Relaxed structures from a DFT study of Zr on Sc's site at the coherent twin boundary on (111) in Al3Sc (Pm-3m)

They can include metastable forms and reference structures, such as a clean host or a free molecule. Learned potentials proposed many of the starting structures, and made any amorphous part.

A guest at one site (Al126Sc41Zr), relaxed in r2SCAN:
168
Lattice="8.6692 -5.0052 0 0 10.0104 0 0 0 32.9508" pbc="T T T"
Sc 5.779 -3.337 1.232
Al 1.443 -0.833 1.232
Al 4.337 -0.833 1.232
Al 7.224 -0.834 1.233
Al 0 1.666 1.232
Sc 2.89 1.668 1.23
Al 5.78 1.666 1.232
Al 1.447 4.172 1.232
Al 4.333 4.172 1.232
Al 7.225 4.171 1.233
Sc 0 6.674 1.232
Al 2.89 6.673 1.233
Al 4.335 -2.504 3.593
Al 7.223 -2.503 3.593
Sc 0 0 3.601
Al 2.89 0.004 3.592
Sc 5.779 0 3.601
Al 1.448 2.501 3.592
Al 4.331 2.501 3.592
Al 7.226 2.503 3.593
Al -0.001 5.006 3.593
Sc 2.89 5.005 3.601
Al 5.78 5.006 3.593
Al 1.444 7.507 3.593
Al 5.783 -1.67 5.945
Al 1.44 0.831 5.935
Al 4.34 0.831 5.935
Al 7.227 0.832 5.945
Al 2.89 3.342 5.935
Al 8.666 3.335 5.945
Al 1.445 5.843 5.945
Al 4.334 5.843 5.945
Al 7.222 5.837 5.945
Sc 2.89 -1.664 5.964
Sc 0.004 3.335 5.964
Sc 5.776 3.335 5.964
Al 8.659 -3.422 8.292
Sc 5.779 -3.337 8.292
Al 4.414 -0.8 8.292
Al 7.156 -0.795 8.292
Al 5.789 1.583 8.292
Zr 2.89 1.668 8.292
Al 1.514 4.222 8.292
Al 4.265 4.222 8.292
Al 7.292 4.21 8.292
Al 2.89 6.595 8.292
Sc 0 6.674 8.292
Al 1.366 9.21 8.292
Sc 2.89 -1.664 10.619
Al 5.783 -1.67 10.638
Al 1.44 0.831 10.648
Al 4.34 0.831 10.648
Al 7.227 0.832 10.638
Sc 0.004 3.335 10.619
Al 2.89 3.342 10.648
Sc 5.776 3.335 10.619
Al 8.666 3.335 10.638
Al 1.445 5.843 10.638
Al 4.334 5.843 10.638
Al 7.222 5.837 10.638
Al 4.335 -2.504 12.99
Al 7.223 -2.503 12.99
Sc 0 0 12.982
Al 2.89 0.004 12.991
Sc 5.779 0 12.982
Al 1.448 2.501 12.991
Al 4.331 2.501 12.991
Al 7.226 2.503 12.99
Al -0.001 5.006 12.99
Sc 2.89 5.005 12.982
Al 5.78 5.006 12.99
Al 1.444 7.507 12.99
Al 7.224 -0.834 15.35
Al 7.225 4.171 15.35
Al 2.89 6.673 15.35
Sc 5.779 -3.337 15.351
Al 1.443 -0.833 15.351
Al 4.337 -0.833 15.351
Al 0 1.666 15.351
Sc 2.89 1.668 15.353
Al 5.78 1.666 15.351
Al 1.447 4.172 15.351
Al 4.333 4.172 15.351
Sc 0 6.674 15.351
Al 7.225 -4.172 17.711
Sc 2.89 -1.668 17.708
Al 5.78 -1.667 17.711
Al 1.443 0.833 17.711
Al 4.336 0.833 17.711
Al 7.223 0.834 17.711
Sc 0 3.337 17.708
Al 2.89 3.339 17.711
Sc 5.779 3.337 17.708
Al 1.446 5.839 17.711
Al 4.334 5.839 17.711
Al 0 8.343 17.711
Al 4.332 -2.501 20.071
Al 7.226 -2.501 20.071
Sc 0 0 20.078
Al 2.89 -0.002 20.071
Sc 5.78 0 20.078
Al 1.443 2.504 20.071
Al 4.336 2.504 20.071
Al 7.222 2.504 20.071
Al 0 5.003 20.071
Sc 2.89 5.005 20.078
Al 5.78 5.003 20.071
Al 1.447 7.509 20.071
Sc 5.779 -3.337 22.44
Al 1.446 -0.835 22.423
Al 4.333 -0.835 22.423
Al 7.226 -0.835 22.423
Al 0 1.67 22.423
Sc 2.89 1.668 22.44
Al 5.78 1.67 22.423
Al 1.443 4.17 22.423
Al 4.336 4.17 22.423
Al 7.223 4.17 22.423
Sc 0 6.674 22.44
Al 2.89 6.676 22.423
Al 7.297 -4.213 24.767
Sc 2.89 -1.668 24.767
Al 5.78 -1.585 24.767
Al 1.371 0.792 24.767
Al 4.408 0.792 24.767
Al 7.152 0.792 24.767
Sc 0 3.337 24.767
Sc 5.779 3.337 24.767
Al 2.89 3.422 24.767
Al 1.518 5.798 24.767
Al 4.262 5.798 24.767
Al 0 8.426 24.767
Sc 5.779 -3.337 27.094
Al 1.446 -0.835 27.111
Al 4.333 -0.835 27.111
Al 7.226 -0.835 27.111
Al 0 1.67 27.111
Sc 2.89 1.668 27.094
Al 5.78 1.67 27.111
Al 1.443 4.17 27.111
Al 4.336 4.17 27.111
Al 7.223 4.17 27.111
Sc 0 6.674 27.094
Al 2.89 6.676 27.111
Al 4.332 -2.501 29.463
Al 7.226 -2.501 29.463
Sc 0 0 29.455
Al 2.89 -0.002 29.463
Sc 5.78 0 29.455
Al 1.443 2.504 29.463
Al 4.336 2.504 29.463
Al 7.222 2.504 29.463
Al 0 5.003 29.463
Sc 2.89 5.005 29.455
Al 5.78 5.003 29.463
Al 1.447 7.509 29.463
Al 7.225 -4.172 31.823
Sc 2.89 -1.668 31.826
Al 5.78 -1.667 31.823
Al 1.443 0.833 31.823
Al 4.336 0.833 31.823
Al 7.223 0.834 31.823
Sc 0 3.337 31.826
Al 2.89 3.339 31.823
Sc 5.779 3.337 31.826
Al 1.446 5.839 31.823
Al 4.334 5.839 31.823
Al 0 8.343 31.823

A guest at one site (Al126Sc41Zr), relaxed in r2SCAN:
168
Lattice="8.6692 -5.0052 0 0 10.0104 0 0 0 32.9508" pbc="T T T"
Sc 5.779 -3.338 1.233
Al 1.444 -0.833 1.235
Al 4.336 -0.834 1.235
Al 7.223 -0.834 1.235
Al 0.001 1.667 1.235
Sc 2.89 1.669 1.233
Al 5.779 1.671 1.231
Al 1.446 4.172 1.235
Al 4.337 4.17 1.231
Al 7.222 4.17 1.231
Sc -0.001 6.674 1.233
Al 2.889 6.672 1.235
Al 4.338 -2.502 3.596
Al 7.221 -2.502 3.596
Al 2.887 0.003 3.596
Sc 5.779 0.003 3.601
Al 1.446 2.499 3.596
Al 4.331 2.5 3.587
Al 7.228 2.5 3.587
Al 0.003 5.008 3.596
Sc 2.892 5.004 3.601
Al 5.779 5.01 3.587
Sc 8.667 5.004 3.601
Al 1.444 7.504 3.596
Al 7.228 -4.163 5.945
Al 5.779 -1.67 5.945
Al 1.447 0.835 5.945
Al 4.329 0.827 5.945
Al 7.23 0.827 5.945
Al 2.881 3.336 5.945
Al 1.443 5.84 5.945
Al 4.331 5.847 5.945
Al 0.009 8.341 5.945
Sc 2.89 -1.668 5.964
Sc 0 3.337 5.964
Zr 5.779 3.337 5.951
Sc 5.779 -3.337 8.289
Al 1.369 -0.79 8.289
Al 4.411 -0.791 8.289
Al 7.148 -0.791 8.289
Al 0 1.581 8.289
Al 5.779 1.59 8.298
Sc 2.89 1.669 8.289
Al 1.521 4.215 8.289
Al 4.267 4.21 8.298
Al 7.292 4.21 8.298
Al 2.889 6.586 8.289
Sc 0 6.674 8.289
Al 7.221 -4.169 10.638
Sc 2.89 -1.668 10.617
Al 5.779 -1.67 10.636
Al 1.446 0.835 10.636
Al 4.331 0.836 10.638
Al 7.228 0.836 10.638
Sc 0 3.337 10.617
Al 2.89 3.333 10.638
Sc 5.779 3.337 10.641
Al 1.443 5.84 10.636
Al 4.338 5.841 10.638
Al 0 8.338 10.638
Al 4.335 -2.502 12.99
Al 7.224 -2.502 12.99
Sc -0.001 0 12.98
Al 2.889 0 12.99
Sc 5.779 0.001 12.98
Al 1.445 2.502 12.99
Al 4.333 2.501 12.993
Al 7.226 2.501 12.993
Al 0 5.005 12.99
Sc 2.89 5.005 12.98
Al 5.779 5.008 12.993
Al 1.445 7.507 12.99
Al 1.444 -0.834 15.349
Al 4.336 -0.834 15.349
Al 7.223 -0.834 15.349
Al 0 1.667 15.349
Al 1.446 4.172 15.349
Al 2.89 6.672 15.349
Sc 5.779 -3.336 15.352
Sc 2.889 1.668 15.352
Al 5.779 1.666 15.351
Al 4.333 4.172 15.351
Al 7.226 4.172 15.351
Sc 0.001 6.673 15.352
Al 7.225 -4.172 17.71
Sc 2.89 -1.668 17.707
Al 5.779 -1.667 17.71
Al 1.443 0.833 17.71
Al 4.336 0.834 17.71
Al 7.223 0.834 17.71
Sc 0 3.337 17.707
Al 2.89 3.338 17.71
Sc 5.779 3.337 17.709
Al 1.446 5.838 17.71
Al 4.334 5.839 17.71
Al 0 8.343 17.71
Al 4.333 -2.501 20.071
Al 7.226 -2.501 20.071
Sc 0 0 20.078
Al 2.89 -0.002 20.071
Sc 5.779 0 20.078
Al 1.443 2.504 20.071
Al 4.336 2.503 20.07
Al 7.223 2.503 20.07
Al 0 5.003 20.071
Sc 2.89 5.005 20.078
Al 5.779 5.004 20.07
Al 1.447 7.509 20.071
Sc 5.779 -3.337 22.439
Al 1.446 -0.835 22.422
Al 4.333 -0.835 22.422
Al 7.226 -0.835 22.422
Al 0 1.67 22.422
Sc 2.89 1.668 22.439
Al 5.779 1.67 22.422
Al 1.443 4.17 22.422
Al 4.336 4.17 22.422
Al 7.223 4.17 22.422
Sc 0 6.673 22.439
Al 2.89 6.675 22.422
Al 7.297 -4.213 24.767
Sc 2.89 -1.668 24.767
Al 5.779 -1.584 24.767
Al 1.372 0.792 24.767
Al 4.408 0.792 24.767
Al 7.151 0.792 24.767
Sc 0 3.337 24.767
Sc 5.779 3.337 24.767
Al 2.89 3.421 24.767
Al 1.518 5.797 24.767
Al 4.262 5.797 24.767
Al 0 8.426 24.767
Sc 5.779 -3.337 27.094
Al 1.446 -0.835 27.112
Al 4.333 -0.835 27.112
Al 7.226 -0.835 27.112
Al 0 1.67 27.112
Sc 2.89 1.668 27.094
Al 5.779 1.67 27.112
Al 1.443 4.17 27.112
Al 4.336 4.17 27.112
Al 7.223 4.17 27.112
Sc 0 6.674 27.094
Al 2.89 6.675 27.112
Al 4.333 -2.501 29.464
Al 7.226 -2.501 29.464
Sc 0 0 29.456
Al 2.889 -0.002 29.464
Sc 5.779 0 29.456
Al 1.443 2.503 29.464
Al 4.336 2.503 29.463
Al 7.223 2.503 29.463
Al 0 5.003 29.464
Sc 2.89 5.005 29.456
Al 5.779 5.004 29.463
Al 1.447 7.509 29.464
Al 7.225 -4.171 31.823
Sc 2.89 -1.668 31.829
Al 5.779 -1.666 31.824
Al 1.443 0.833 31.824
Al 4.335 0.834 31.823
Al 7.224 0.834 31.823
Sc 0 3.337 31.829
Al 2.89 3.337 31.823
Sc 5.779 3.337 31.824
Al 1.447 5.838 31.824
Al 4.334 5.839 31.823
Al 0 8.342 31.823

A guest at one site (Al126Sc41Zr), relaxed in r2SCAN:
168
Lattice="8.6692 -5.0052 0 0 10.0104 0 0 0 32.9508" pbc="T T T"
Sc 5.782 -3.338 1.234
Al 1.449 -0.837 1.23
Al 4.336 -0.838 1.237
Al 7.227 -0.831 1.237
Al 0 1.673 1.23
Sc 2.887 1.667 1.234
Al 5.776 1.669 1.237
Al 1.443 4.174 1.237
Al 4.333 4.168 1.237
Al 7.22 4.168 1.23
Sc 0 6.677 1.234
Al 2.893 6.674 1.237
Al 4.336 -2.503 3.596
Al 7.218 -2.494 3.595
Zr 0 0 3.605
Al 2.9 0.002 3.595
Sc 5.779 0 3.603
Al 1.452 2.511 3.595
Al 4.333 2.502 3.596
Al 7.22 2.493 3.595
Al 0 5.007 3.596
Sc 2.89 5.005 3.603
Al 5.769 5.007 3.595
Al 1.449 7.498 3.595
Al 5.775 -1.671 5.945
Al 4.335 0.839 5.945
Al 7.229 0.832 5.945
Al 2.894 3.334 5.945
Al 1.441 5.837 5.945
Al 4.335 5.844 5.945
Al 7.214 -4.165 5.953
Sc 2.888 -1.667 5.962
Al 1.455 0.84 5.953
Sc 0 3.335 5.962
Sc 5.781 3.338 5.962
Al 0 8.33 5.953
Sc 5.78 -3.337 8.29
Al 1.372 -0.792 8.292
Al 4.409 -0.792 8.29
Al 7.151 -0.791 8.29
Al 0 1.585 8.292
Al 5.779 1.583 8.29
Sc 2.889 1.668 8.29
Al 1.518 4.214 8.29
Al 4.261 4.213 8.29
Al 7.297 4.213 8.292
Al 2.89 6.589 8.29
Sc 0 6.674 8.29
Al 7.222 -4.17 10.636
Sc 2.89 -1.669 10.618
Al 5.78 -1.67 10.636
Al 1.447 0.836 10.636
Al 4.333 0.835 10.636
Al 7.226 0.835 10.636
Sc 0 3.337 10.618
Al 2.89 3.335 10.636
Sc 5.779 3.336 10.618
Al 1.443 5.841 10.636
Al 4.336 5.84 10.636
Al 0 8.339 10.636
Al 4.336 -2.504 12.988
Al 7.223 -2.504 12.987
Sc 0 0 12.978
Al 2.89 0.002 12.987
Sc 5.779 0 12.98
Al 1.447 2.502 12.987
Al 4.333 2.502 12.988
Al 7.226 2.502 12.987
Al 0 5.007 12.988
Sc 2.89 5.005 12.98
Al 5.78 5.007 12.987
Al 1.443 7.507 12.987
Al 1.443 -0.833 15.348
Al 4.335 -0.834 15.348
Al 7.223 -0.834 15.348
Al 0 1.667 15.348
Al 5.78 1.667 15.348
Al 1.446 4.171 15.348
Al 4.334 4.172 15.348
Al 7.226 4.172 15.348
Al 2.89 6.673 15.348
Sc 5.779 -3.337 15.351
Sc 2.89 1.668 15.351
Sc 0 6.673 15.351
Al 7.226 -4.172 17.709
Sc 2.89 -1.668 17.706
Al 5.779 -1.667 17.709
Al 1.444 0.833 17.709
Al 4.336 0.834 17.709
Al 7.223 0.834 17.709
Sc 0 3.337 17.706
Al 2.89 3.338 17.709
Sc 5.78 3.337 17.706
Al 1.446 5.839 17.709
Al 4.333 5.839 17.709
Al 0 8.344 17.709
Al 4.333 -2.502 20.07
Al 7.226 -2.501 20.07
Sc 0 0 20.078
Al 2.89 -0.002 20.07
Sc 5.779 0 20.078
Al 1.443 2.504 20.07
Al 4.336 2.504 20.07
Al 7.222 2.504 20.07
Al 0 5.003 20.07
Sc 2.89 5.005 20.078
Al 5.779 5.003 20.07
Al 1.447 7.509 20.07
Sc 5.78 -3.337 22.439
Al 1.447 -0.835 22.423
Al 4.333 -0.835 22.422
Al 7.226 -0.835 22.422
Al 0 1.67 22.423
Sc 2.89 1.668 22.439
Al 5.779 1.67 22.422
Al 1.443 4.17 22.422
Al 4.336 4.17 22.422
Al 7.223 4.17 22.423
Sc 0 6.674 22.439
Al 2.89 6.676 22.422
Al 7.297 -4.213 24.767
Sc 2.89 -1.668 24.767
Al 5.779 -1.584 24.767
Al 1.372 0.792 24.767
Al 4.407 0.792 24.767
Al 7.152 0.792 24.767
Sc 0 3.337 24.767
Sc 5.78 3.337 24.767
Al 2.89 3.421 24.767
Al 1.517 5.797 24.767
Al 4.262 5.798 24.767
Al 0 8.426 24.767
Sc 5.779 -3.337 27.095
Al 1.447 -0.835 27.113
Al 4.333 -0.835 27.112
Al 7.226 -0.835 27.112
Al 0 1.671 27.113
Sc 2.89 1.668 27.095
Al 5.779 1.67 27.112
Al 1.443 4.17 27.112
Al 4.336 4.17 27.112
Al 7.222 4.17 27.113
Sc 0 6.673 27.095
Al 2.89 6.675 27.112
Al 4.333 -2.502 29.465
Al 7.227 -2.501 29.464
Sc 0 0 29.457
Al 2.89 -0.003 29.464
Sc 5.779 0 29.458
Al 1.443 2.504 29.464
Al 4.336 2.503 29.465
Al 7.222 2.504 29.464
Al 0 5.004 29.465
Sc 2.89 5.005 29.458
Al 5.78 5.003 29.464
Al 1.447 7.509 29.464
Al 7.227 -4.172 31.824
Sc 2.889 -1.668 31.83
Al 5.779 -1.667 31.826
Al 1.442 0.833 31.824
Al 4.336 0.834 31.826
Al 7.224 0.833 31.826
Sc 0 3.336 31.83
Al 2.89 3.338 31.826
Sc 5.78 3.337 31.83
Al 1.446 5.839 31.826
Al 4.334 5.839 31.826
Al 0 8.345 31.824

A guest at one site (Al126Sc41Zr), relaxed in r2SCAN:
168
Lattice="8.6692 -5.0052 0 0 10.0104 0 0 0 32.9508" pbc="T T T"
Sc 5.779 -3.337 1.232
Al 8.659 -3.338 1.234
Al 4.341 -0.843 1.234
Al 7.223 -0.833 1.234
Zr 2.89 1.668 1.232
Al 5.79 1.667 1.234
Al 1.441 4.181 1.234
Al 4.339 4.181 1.234
Al 7.226 4.172 1.234
Sc 0 6.674 1.232
Al 2.89 6.672 1.234
Al 1.439 9.168 1.234
Al 7.223 -2.499 3.592
Sc 0.003 0.002 3.601
Al 2.89 -0.004 3.599
Sc 5.777 0.002 3.601
Al 8.666 0 3.592
Al 1.441 2.505 3.599
Al 4.338 2.505 3.599
Al 7.226 2.506 3.592
Sc 2.89 5.002 3.601
Al 5.783 5.005 3.592
Al 1.447 7.505 3.592
Al 4.333 7.505 3.592
Al 7.223 -4.171 5.946
Al 5.78 -1.669 5.946
Al 1.449 0.836 5.948
Al 4.331 0.836 5.948
Al 7.225 0.834 5.946
Al 2.89 3.333 5.948
Al 1.444 5.84 5.946
Al 4.335 5.84 5.946
Al 0 8.341 5.946
Sc 2.89 -1.667 5.962
Sc 0.001 3.336 5.962
Sc 5.779 3.336 5.962
Sc 5.779 -3.337 8.29
Al 1.373 -0.792 8.291
Al 4.407 -0.792 8.291
Al 7.151 -0.792 8.291
Al 0 1.585 8.291
Al 5.779 1.585 8.291
Sc 2.89 1.668 8.292
Al 1.517 4.213 8.291
Al 4.262 4.213 8.291
Al 7.298 4.213 8.291
Al 2.89 6.589 8.291
Sc 0 6.674 8.29
Al 7.223 -4.17 10.636
Sc 2.89 -1.668 10.619
Al 5.779 -1.671 10.636
Al 1.446 0.835 10.637
Al 4.333 0.835 10.637
Al 7.226 0.835 10.636
Sc 0 3.337 10.619
Al 2.89 3.335 10.637
Sc 5.779 3.337 10.619
Al 1.443 5.84 10.636
Al 4.336 5.84 10.636
Al 0 8.34 10.636
Al 4.336 -2.504 12.988
Al 7.223 -2.504 12.988
Sc 0 0 12.981
Al 2.89 0.002 12.988
Sc 5.78 0 12.981
Al 1.447 2.501 12.988
Al 4.333 2.501 12.988
Al 7.226 2.502 12.988
Al 0 5.007 12.988
Sc 2.89 5.005 12.981
Al 5.78 5.007 12.988
Al 1.443 7.507 12.988
Al 1.444 -0.833 15.349
Al 4.336 -0.833 15.349
Al 7.223 -0.834 15.349
Al 0 1.667 15.349
Al 5.779 1.667 15.349
Al 1.446 4.172 15.349
Al 4.333 4.172 15.349
Al 7.225 4.172 15.349
Al 2.89 6.672 15.349
Sc 5.779 -3.337 15.351
Sc 2.89 1.668 15.352
Sc 0 6.674 15.351
Al 7.225 -4.172 17.71
Sc 2.89 -1.668 17.707
Al 5.78 -1.667 17.71
Al 1.444 0.834 17.71
Al 4.336 0.834 17.71
Al 7.223 0.834 17.71
Sc 0 3.337 17.707
Al 2.89 3.338 17.71
Sc 5.779 3.337 17.707
Al 1.446 5.839 17.71
Al 4.334 5.839 17.71
Al 0 8.343 17.71
Al 4.333 -2.502 20.07
Al 7.226 -2.501 20.07
Sc 0 0 20.078
Al 2.89 -0.002 20.07
Sc 5.779 0 20.078
Al 1.443 2.504 20.07
Al 4.336 2.504 20.07
Al 7.223 2.504 20.07
Al 0 5.003 20.07
Sc 2.89 5.005 20.078
Al 5.78 5.003 20.07
Al 1.447 7.509 20.07
Sc 5.779 -3.337 22.439
Al 1.447 -0.835 22.422
Al 4.333 -0.835 22.422
Al 7.226 -0.835 22.422
Al 0 1.67 22.422
Sc 2.89 1.668 22.438
Al 5.779 1.67 22.422
Al 1.443 4.17 22.422
Al 4.336 4.17 22.422
Al 7.223 4.17 22.422
Sc 0 6.674 22.439
Al 2.89 6.675 22.422
Al 7.297 -4.213 24.768
Sc 2.89 -1.668 24.767
Al 5.78 -1.585 24.768
Al 1.372 0.792 24.767
Al 4.407 0.792 24.767
Al 7.152 0.792 24.768
Sc 0 3.337 24.767
Sc 5.78 3.337 24.767
Al 2.89 3.421 24.767
Al 1.517 5.798 24.768
Al 4.262 5.798 24.768
Al 0 8.426 24.768
Sc 5.779 -3.337 27.097
Al 1.446 -0.835 27.112
Al 4.334 -0.835 27.112
Al 7.227 -0.835 27.113
Al 0 1.67 27.112
Sc 2.89 1.668 27.095
Al 5.779 1.67 27.112
Al 1.444 4.17 27.112
Al 4.336 4.17 27.112
Al 7.222 4.17 27.113
Sc 0 6.674 27.097
Al 2.89 6.676 27.113
Al 4.332 -2.502 29.466
Al 7.226 -2.501 29.466
Sc 0.001 0 29.458
Al 2.89 0.001 29.463
Sc 5.779 0 29.458
Al 1.446 2.502 29.463
Al 4.334 2.502 29.463
Al 7.222 2.504 29.466
Al 0 5.003 29.466
Sc 2.89 5.004 29.458
Al 5.78 5.003 29.466
Al 1.447 7.509 29.466
Sc 2.89 -1.665 31.829
Al 5.783 -1.665 31.827
Al 1.438 0.83 31.819
Al 4.341 0.83 31.819
Al 7.223 0.829 31.827
Sc 0.003 3.335 31.829
Al 2.89 3.345 31.819
Sc 5.777 3.335 31.829
Al 8.666 3.34 31.827
Al 1.45 5.841 31.827
Al 4.33 5.841 31.827
Al 7.226 5.834 31.827
